Relaxed structures: Fd-3m Ge(110) on P-1 Te3SeO8(001)

4 cells of Ge(110) on 3 of Te3SeO8(001), with [1-12] along [1-10]; the film is strained by +4.3% and −1.1% in the plane and −0.8% along its normal. The learned potential PET-MAD placed the film on the substrate, for up to three pairs of terminations. DFT then relaxed up to 6 Å on each side of the interface, with the rest of the substrate held and the rest of the film rigid, and the same atoms of each slab alone.

The strained slab of Fd-3m Ge(110) alone (Ge88H8), relaxed in r2SCAN+rVV10:
96
Lattice="-2.4453 6.4616 0 -12.0144 -6.4616 0 0 0 34.56" pbc="T T F"
Ge -13.128 -1.288 6.669
Ge -5.898 -1.288 6.669
Ge -10.736 1.942 6.669
Ge -3.506 1.943 6.668
Ge -10.934 -0.374 7.413
Ge -3.704 -0.373 7.412
Ge -8.542 2.857 7.412
Ge -1.312 2.857 7.413
Ge -11.772 -4.732 8.888
Ge -9.417 -3.951 8.858
Ge -9.379 -1.501 8.888
Ge -7.025 -0.721 8.858
Ge -6.987 1.73 8.888
Ge -4.632 2.51 8.858
Ge -4.595 4.961 8.887
Ge -2.24 5.741 8.858
Ge -13.047 -1.461 10.865
Ge -5.817 -1.461 10.865
Ge -10.664 -0.684 10.868
Ge -3.434 -0.684 10.868
Ge -10.654 1.769 10.865
Ge -3.425 1.77 10.865
Ge -8.272 2.547 10.868
Ge -1.042 2.547 10.868
Ge -11.815 -4.697 12.858
Ge -9.436 -3.915 12.858
Ge -9.423 -1.466 12.858
Ge -7.044 -0.684 12.858
Ge -7.03 1.765 12.858
Ge -4.652 2.547 12.858
Ge -4.638 4.995 12.858
Ge -2.259 5.777 12.858
Ge -13.038 -1.466 14.842
Ge -5.808 -1.466 14.842
Ge -10.659 -0.684 14.842
Ge -3.429 -0.684 14.842
Ge -10.645 1.765 14.842
Ge -3.416 1.765 14.842
Ge -8.267 2.547 14.842
Ge -1.037 2.547 14.842
Ge -11.815 -4.697 16.826
Ge -9.436 -3.915 16.826
Ge -9.423 -1.466 16.826
Ge -7.044 -0.684 16.826
Ge -7.03 1.765 16.826
Ge -4.652 2.547 16.826
Ge -4.638 4.995 16.826
Ge -2.259 5.777 16.826
Ge -13.038 -1.466 18.81
Ge -5.808 -1.466 18.81
Ge -10.659 -0.684 18.81
Ge -3.429 -0.684 18.81
Ge -10.645 1.765 18.81
Ge -3.416 1.765 18.81
Ge -8.267 2.547 18.81
Ge -1.037 2.547 18.81
Ge -11.815 -4.697 20.794
Ge -9.436 -3.915 20.794
Ge -9.423 -1.466 20.794
Ge -7.044 -0.684 20.794
Ge -7.03 1.765 20.794
Ge -4.652 2.547 20.794
Ge -4.638 4.995 20.794
Ge -2.259 5.777 20.794
Ge -13.034 -1.468 22.774
Ge -5.804 -1.468 22.774
Ge -10.653 -0.687 22.78
Ge -3.423 -0.687 22.78
Ge -10.642 1.763 22.774
Ge -3.412 1.763 22.774
Ge -8.26 2.544 22.78
Ge -1.03 2.544 22.78
Ge -11.809 -4.703 24.763
Ge -9.435 -3.917 24.758
Ge -9.417 -1.472 24.763
Ge -7.043 -0.687 24.758
Ge -7.024 1.758 24.763
Ge -4.65 2.544 24.758
Ge -4.632 4.989 24.763
Ge -2.258 5.775 24.758
Ge -13.01 -1.48 26.697
Ge -5.78 -1.48 26.697
Ge -10.689 -0.677 26.695
Ge -3.459 -0.677 26.695
Ge -10.618 1.751 26.697
Ge -3.388 1.751 26.697
Ge -8.297 2.554 26.695
Ge -1.067 2.554 26.695
H -12.4 -4.441 27.971
H -8.858 -4.18 27.972
H -10.008 -1.21 27.971
H -2.778 -1.21 27.971
H -13.696 -0.949 27.972
H -6.466 -0.949 27.972
H -7.615 2.021 27.971
H -4.074 2.282 27.972
